Relaxed structures: I41/amd Mg2NF(101) on R-3m RbLuSe2(0001)

4 cells of Mg2NF(101) on 6 of RbLuSe2(0001), with [010] along [11-20]; the film is strained by −1.1% and −1.3% in the plane and +0.9% along its normal. The learned potential PET-MAD placed the film on the substrate, for up to three pairs of terminations. DFT then relaxed up to 6 Å on each side of the interface, with the rest of the substrate held and the rest of the film rigid, and the same atoms of each slab alone.

The interface (40 F, 18 Lu, 80 Mg, 40 N, 18 Rb and 36 Se atoms), relaxed in r2SCAN+rVV10:
232
Lattice="-2.0555 3.5602 0 -18.4993 -10.6806 0 0 0 57.6" pbc="T T F"
Rb -16.468 -7.135 6.889
Rb -10.302 -3.575 6.889
Rb -4.135 -0.015 6.889
Se -18.518 -8.314 9.02
Se -14.377 -8.297 9.018
Se -12.352 -4.754 9.02
Se -8.21 -4.737 9.018
Se -6.185 -1.193 9.02
Se -2.044 -1.177 9.018
Lu -16.466 -9.503 10.56
Lu -14.376 -5.925 10.553
Lu -10.3 -5.943 10.56
Lu -8.209 -2.365 10.553
Lu -4.134 -2.383 10.56
Lu -2.043 1.195 10.553
Se -16.441 -7.115 12.102
Se -12.339 -7.122 12.106
Se -10.274 -3.555 12.102
Se -6.173 -3.562 12.106
Se -4.108 0.005 12.102
Se -0.006 -0.001 12.106
Rb -18.499 -8.307 14.462
Rb -14.388 -8.307 14.462
Rb -12.333 -4.747 14.462
Rb -8.222 -4.747 14.462
Rb -6.166 -1.187 14.462
Rb -2.056 -1.187 14.462
Se -16.444 -9.494 16.882
Se -14.388 -5.934 16.882
Se -10.277 -5.934 16.882
Se -8.222 -2.373 16.882
Se -4.111 -2.373 16.882
Se -2.055 1.187 16.882
Lu -16.444 -7.12 18.407
Lu -12.333 -7.12 18.407
Lu -10.277 -3.56 18.407
Lu -6.166 -3.56 18.407
Lu -4.111 0 18.407
Lu 0 0 18.407
Se -18.499 -8.307 19.932
Se -14.388 -8.307 19.932
Se -12.333 -4.747 19.932
Se -8.222 -4.747 19.932
Se -6.166 -1.187 19.932
Se -2.056 -1.187 19.932
Rb -16.444 -9.494 22.352
Rb -14.388 -5.934 22.352
Rb -10.277 -5.934 22.352
Rb -8.222 -2.373 22.352
Rb -4.111 -2.373 22.352
Rb -2.055 1.187 22.352
Se -16.441 -7.117 24.733
Se -4.11 0.003 24.75
Se -0.017 -0.01 24.714
Se -12.281 -7.084 24.784
Se -6.186 -3.565 24.756
Se -10.261 -3.543 24.847
Lu -18.541 -8.333 26.224
Lu -14.353 -8.284 26.237
Lu -6.176 -1.185 26.249
Lu -2.042 -1.177 26.282
Lu -12.326 -4.735 26.351
Lu -8.186 -4.717 26.364
Se -18.535 -5.957 27.694
Se -4.136 -2.381 27.749
Se -14.376 -5.923 27.782
Se -2.044 1.194 27.807
Se -10.285 -5.926 27.915
Se -8.14 -2.316 27.87
Rb -16.474 -7.152 29.705
Rb -4.208 -0.045 29.868
Rb -10.146 -3.464 30.005
F -15.46 -8.847 32.224
F -11.86 -4.397 32.173
F -6.198 -3.5 32.197
F -2.6 0.95 32.22
Mg -7.446 -1.847 32.427
Mg -11.1 -6.332 32.465
Mg -1.748 -0.932 32.519
Mg -16.699 -7.184 32.636
N -9.037 -2.766 33.205
N -3.361 -1.861 33.225
N -18.281 -8.102 33.325
N -12.644 -7.221 33.31
Mg -17.5 -10.024 33.381
Mg -13.914 -5.581 33.382
Mg -8.247 -4.684 33.356
Mg -4.641 -0.227 33.397
Mg -10.723 -3.74 33.904
Mg -5.066 -2.846 33.865
Mg -14.303 -8.178 34.01
Mg -1.46 1.61 33.965
N -9.986 -5.688 34.127
N -6.385 -1.234 34.131
N -15.635 -6.574 34.228
N -0.731 -0.343 34.189
Mg -8.069 -2.207 35.047
Mg -17.351 -7.565 35.147
Mg -11.655 -6.651 35.077
Mg -2.429 -1.323 35.09
F -13.015 -5.062 35.243
F -7.404 -4.196 35.219
F -3.804 0.256 35.242
F -16.643 -9.53 35.278
F -19.449 -8.777 36.106
F -13.842 -7.912 36.136
F -10.192 -3.433 36.071
F -4.519 -2.53 36.069
Mg -9.49 -5.401 36.242
Mg -5.898 -0.953 36.238
Mg -15.16 -6.3 36.283
Mg -0.246 -0.063 36.264
N -16.837 -7.269 37.136
N -11.175 -6.373 37.103
N -7.581 -1.925 37.089
N -1.931 -1.036 37.11
Mg -16.098 -9.215 37.291
Mg -12.503 -4.766 37.262
Mg -6.853 -3.878 37.256
Mg -3.254 0.574 37.277
Mg -18.526 -8.243 37.949
Mg -12.873 -7.353 37.949
Mg -9.276 -2.902 37.949
Mg -3.623 -2.012 37.949
N -17.787 -10.191 38.096
N -14.19 -5.74 38.096
N -8.538 -4.851 38.096
N -4.94 -0.4 38.096
Mg -15.875 -6.712 38.913
Mg -10.223 -5.822 38.913
Mg -6.625 -1.372 38.913
Mg -0.973 -0.482 38.913
F -15.143 -8.665 39.064
F -11.546 -4.215 39.064
F -5.894 -3.325 39.064
F -2.297 1.126 39.064
F -18.114 -8.004 40.013
F -12.461 -7.114 40.013
F -8.864 -2.664 40.013
F -3.211 -1.774 40.013
Mg -17.386 -9.957 40.166
Mg -13.789 -5.507 40.166
Mg -8.136 -4.617 40.166
Mg -4.539 -0.167 40.166
N -15.473 -6.481 40.983
N -9.82 -5.591 40.983
N -6.223 -1.14 40.983
N -0.571 -0.25 40.983
Mg -14.735 -8.428 41.13
Mg -11.138 -3.978 41.13
Mg -5.486 -3.088 41.13
Mg -1.889 1.363 41.13
Mg -17.16 -7.454 41.819
Mg -11.508 -6.564 41.819
Mg -7.91 -2.114 41.819
Mg -2.258 -1.224 41.819
N -16.422 -9.402 41.965
N -12.825 -4.952 41.965
N -7.172 -4.062 41.965
N -3.575 0.388 41.965
Mg -18.107 -10.374 42.783
Mg -14.509 -5.924 42.783
Mg -8.857 -5.034 42.783
Mg -5.26 -0.584 42.783
F -19.43 -8.767 42.934
F -13.778 -7.876 42.934
F -10.181 -3.426 42.934
F -4.528 -2.536 42.934
F -16.748 -7.216 43.882
F -11.095 -6.326 43.882
F -7.498 -1.876 43.882
F -1.846 -0.986 43.882
Mg -16.02 -9.169 44.035
Mg -12.423 -4.718 44.035
Mg -6.77 -3.828 44.035
Mg -3.173 0.622 44.035
N -17.704 -10.143 44.853
N -14.107 -5.692 44.853
N -8.455 -4.802 44.853
N -4.858 -0.352 44.853
Mg -19.022 -8.53 44.999
Mg -13.37 -7.639 44.999
Mg -9.773 -3.189 44.999
Mg -4.12 -2.299 44.999
Mg -15.796 -6.667 45.676
Mg -10.143 -5.777 45.676
Mg -6.546 -1.327 45.676
Mg -0.894 -0.437 45.676
N -15.056 -8.614 45.823
N -11.459 -4.164 45.823
N -5.806 -3.273 45.823
N -2.209 1.177 45.823
Mg -16.734 -9.582 46.679
Mg -13.137 -5.132 46.679
Mg -7.485 -4.242 46.679
Mg -3.888 0.208 46.679
F -18.032 -7.959 46.808
F -12.38 -7.069 46.808
F -8.783 -2.619 46.808
F -3.13 -1.729 46.808
F -15.28 -6.37 47.687
F -9.628 -5.48 47.687
F -6.031 -1.03 47.687
F -0.378 -0.14 47.687
Mg -14.581 -8.339 47.848
Mg -10.984 -3.889 47.848
Mg -5.331 -2.999 47.848
Mg -1.734 1.451 47.848
N -16.261 -9.31 48.77
N -12.663 -4.859 48.77
N -7.011 -3.969 48.77
N -3.414 0.481 48.77
Mg -17.585 -7.7 48.992
Mg -11.932 -6.81 48.992
Mg -8.335 -2.36 48.992
Mg -2.682 -1.47 48.992
Mg -18 -10.313 49.562
N -19.264 -8.671 49.642
N -13.612 -7.781 49.642
Mg -14.403 -5.863 49.562
Mg -8.75 -4.973 49.562
N -10.014 -3.33 49.642
N -4.362 -2.44 49.642
Mg -5.153 -0.522 49.562
Mg -15.185 -8.688 50.416
Mg -11.588 -4.238 50.416
Mg -5.935 -3.348 50.416
Mg -2.338 1.102 50.416
F -16.408 -7.021 50.715
F -10.756 -6.131 50.715
F -7.159 -1.681 50.715
F -1.506 -0.791 50.715

The strained slab of I41/amd Mg2NF(101) alone (40 F, 80 Mg and 40 N atoms), relaxed in r2SCAN+rVV10:
160
Lattice="-2.0555 3.5602 0 -18.4993 -10.6806 0 0 0 32" pbc="T T F"
F -15.455 -8.844 6.72
F -11.858 -4.394 6.721
F -6.206 -3.504 6.721
F -2.609 0.946 6.721
Mg -16.701 -7.19 7.049
Mg -11.048 -6.3 7.049
Mg -7.451 -1.849 7.049
Mg -1.799 -0.96 7.049
N -18.281 -8.102 7.809
N -12.628 -7.212 7.809
N -9.031 -2.761 7.808
N -3.379 -1.871 7.809
Mg -17.498 -10.023 7.905
Mg -13.9 -5.573 7.904
Mg -8.248 -4.683 7.904
Mg -4.651 -0.233 7.904
Mg -14.312 -8.184 8.465
Mg -10.714 -3.733 8.465
Mg -5.062 -2.843 8.466
Mg -1.465 1.607 8.465
N -15.635 -6.574 8.698
N -9.982 -5.684 8.698
N -6.386 -1.234 8.698
N -0.733 -0.344 8.698
Mg -17.324 -7.549 9.622
Mg -11.671 -6.659 9.622
Mg -8.074 -2.209 9.622
Mg -2.422 -1.319 9.622
F -16.637 -9.526 9.777
F -13.04 -5.076 9.777
F -7.388 -4.186 9.777
F -3.79 0.264 9.777
F -19.465 -8.785 10.63
F -13.812 -7.895 10.63
F -10.214 -3.444 10.63
F -4.562 -2.554 10.63
Mg -15.149 -6.294 10.785
Mg -9.497 -5.404 10.785
Mg -5.9 -0.953 10.785
Mg -0.247 -0.063 10.785
N -16.831 -7.264 11.639
N -11.178 -6.374 11.639
N -7.581 -1.924 11.639
N -1.929 -1.034 11.639
Mg -16.097 -9.214 11.798
Mg -12.5 -4.764 11.798
Mg -6.847 -3.874 11.798
Mg -3.25 0.577 11.798
Mg -18.523 -8.241 12.474
Mg -12.87 -7.351 12.474
Mg -9.273 -2.9 12.474
Mg -3.621 -2.01 12.474
N -17.784 -10.189 12.621
N -14.187 -5.738 12.621
N -8.535 -4.848 12.621
N -4.938 -0.398 12.621
Mg -15.872 -6.71 13.438
Mg -10.22 -5.82 13.438
Mg -6.623 -1.37 13.438
Mg -0.97 -0.48 13.438
F -15.14 -8.663 13.59
F -11.543 -4.212 13.59
F -5.891 -3.322 13.59
F -2.294 1.128 13.59
F -18.111 -8.002 14.538
F -12.458 -7.112 14.538
F -8.861 -2.662 14.538
F -3.209 -1.772 14.538
Mg -17.383 -9.955 14.691
Mg -13.786 -5.505 14.691
Mg -8.133 -4.615 14.691
Mg -4.536 -0.164 14.691
N -15.47 -6.479 15.509
N -9.817 -5.588 15.509
N -6.22 -1.138 15.509
N -0.568 -0.248 15.509
Mg -14.732 -8.426 15.655
Mg -11.135 -3.975 15.655
Mg -5.483 -3.086 15.655
Mg -1.886 1.365 15.655
Mg -17.157 -7.452 16.344
Mg -11.505 -6.562 16.344
Mg -7.908 -2.112 16.344
Mg -2.255 -1.222 16.344
N -16.419 -9.4 16.491
N -12.822 -4.95 16.491
N -7.169 -4.06 16.491
N -3.572 0.39 16.491
Mg -18.104 -10.372 17.308
Mg -14.507 -5.922 17.308
Mg -8.854 -5.032 17.308
Mg -5.257 -0.581 17.308
F -19.428 -8.764 17.459
F -13.775 -7.874 17.459
F -10.178 -3.424 17.459
F -4.525 -2.534 17.459
F -16.745 -7.214 18.408
F -11.093 -6.324 18.408
F -7.496 -1.874 18.408
F -1.843 -0.984 18.408
Mg -16.017 -9.167 18.561
Mg -12.42 -4.716 18.561
Mg -6.768 -3.826 18.561
Mg -3.171 0.624 18.561
N -17.701 -10.14 19.378
N -14.104 -5.69 19.378
N -8.452 -4.8 19.378
N -4.855 -0.35 19.378
Mg -19.02 -8.527 19.525
Mg -13.367 -7.637 19.525
Mg -9.77 -3.187 19.525
Mg -4.117 -2.297 19.525
Mg -15.793 -6.665 20.202
Mg -10.141 -5.775 20.202
Mg -6.544 -1.324 20.202
Mg -0.891 -0.435 20.202
N -15.053 -8.612 20.348
N -11.456 -4.161 20.348
N -5.804 -3.271 20.348
N -2.206 1.179 20.348
Mg -16.732 -9.58 21.204
Mg -13.134 -5.13 21.204
Mg -7.482 -4.24 21.204
Mg -3.885 0.21 21.204
F -18.03 -7.957 21.333
F -12.377 -7.067 21.333
F -8.78 -2.617 21.333
F -3.127 -1.727 21.333
F -15.278 -6.368 22.213
F -9.625 -5.478 22.213
F -6.028 -1.027 22.213
F -0.376 -0.138 22.213
Mg -14.578 -8.337 22.373
Mg -10.981 -3.887 22.373
Mg -5.329 -2.997 22.373
Mg -1.731 1.453 22.373
N -16.258 -9.308 23.295
N -12.661 -4.857 23.295
N -7.008 -3.967 23.295
N -3.411 0.483 23.295
Mg -17.582 -7.698 23.517
Mg -11.929 -6.808 23.517
Mg -8.332 -2.358 23.517
Mg -2.68 -1.468 23.517
Mg -17.997 -10.311 24.088
Mg -14.4 -5.861 24.088
Mg -8.747 -4.971 24.088
Mg -5.15 -0.52 24.088
N -19.261 -8.669 24.168
N -13.609 -7.779 24.168
N -10.012 -3.328 24.168
N -4.359 -2.438 24.168
Mg -15.182 -8.686 24.941
Mg -11.585 -4.236 24.941
Mg -5.932 -3.346 24.941
Mg -2.335 1.104 24.941
F -16.405 -7.019 25.241
F -10.753 -6.129 25.241
F -7.156 -1.679 25.241
F -1.503 -0.789 25.241
